Relaxed structures: Fm-3m Co(110) on F-43m CuI(110)

3 cells of Co(110) on 1 of CuI(110), with [1-1-2] along [1-10]; the film is strained by −1.3% and −1.3% in the plane and +1.5% along its normal. The learned potential PET-MAD placed the film on the substrate, for up to three pairs of terminations. DFT then relaxed up to 6 Å on each side of the interface, with the rest of the substrate held and the rest of the film rigid, and the same atoms of each slab alone.

The interface (Co30Cu9I9), relaxed in r2SCAN+rVV10:
48
Lattice="4.2321 0 0 0 5.9851 0 0 0 43.2" pbc="T T F"
I 2.1 1.431 6.598
Cu 4.214 0.667 7.79
Cu 2.138 2.717 8.781
I 0.013 4.346 8.913
Cu 0.006 5.941 10.914
I 2.12 1.448 11.036
Cu 2.116 2.993 13.11
I 0 4.489 13.11
Cu 0 0 15.226
I 2.116 1.496 15.226
Cu 2.116 2.993 17.342
I 0 4.489 17.342
Cu 4.223 0.008 19.442
I 2.102 1.466 19.396
Cu 2.028 3.019 21.453
I 4.131 4.46 21.525
I 1.858 1.383 23.443
Cu 0.364 4.887 24.07
Co 3.873 0.977 25.335
Co 1.081 2.965 25.436
Co 2.487 4.936 25.448
Co 0.37 4.979 26.532
Co 1.781 0.984 26.644
Co 3.201 2.981 26.577
Co 3.89 0.972 27.822
Co 1.067 2.973 27.855
Co 2.478 4.962 27.853
Co 1.769 0.97 29.084
Co 3.18 2.966 29.078
Co 0.358 4.963 29.081
Co 3.882 0.967 30.331
Co 1.06 2.964 30.339
Co 2.472 4.959 30.342
Co 1.765 0.967 31.583
Co 3.175 2.962 31.583
Co 0.354 4.957 31.583
Co 3.881 0.967 32.84
Co 1.059 2.962 32.84
Co 2.47 4.957 32.84
Co 1.765 0.967 34.096
Co 3.175 2.962 34.096
Co 0.354 4.957 34.096
Co 3.881 0.967 35.352
Co 1.059 2.962 35.352
Co 2.47 4.957 35.352
Co 1.765 0.967 36.609
Co 3.175 2.962 36.609
Co 0.354 4.957 36.609

The strained slab of Fm-3m Co(110) alone (Co30), relaxed in r2SCAN+rVV10:
30
Lattice="4.2321 0 0 0 5.9851 0 0 0 25.6" pbc="T T F"
Co 3.868 0.964 7.297
Co 1.047 2.959 7.297
Co 2.458 4.954 7.297
Co 1.752 0.963 8.39
Co 3.163 2.958 8.39
Co 0.341 4.954 8.39
Co 3.868 0.963 9.662
Co 1.047 2.958 9.662
Co 2.457 4.954 9.662
Co 1.752 0.964 10.912
Co 3.163 2.958 10.912
Co 0.341 4.954 10.912
Co 3.868 0.964 12.174
Co 1.047 2.959 12.174
Co 2.457 4.954 12.174
Co 1.752 0.964 13.428
Co 3.163 2.959 13.428
Co 0.341 4.954 13.428
Co 3.868 0.964 14.685
Co 1.047 2.959 14.685
Co 2.457 4.954 14.685
Co 1.752 0.964 15.941
Co 3.163 2.959 15.941
Co 0.341 4.954 15.941
Co 3.868 0.964 17.198
Co 1.047 2.959 17.198
Co 2.457 4.954 17.198
Co 1.752 0.964 18.454
Co 3.163 2.959 18.454
Co 0.341 4.954 18.454
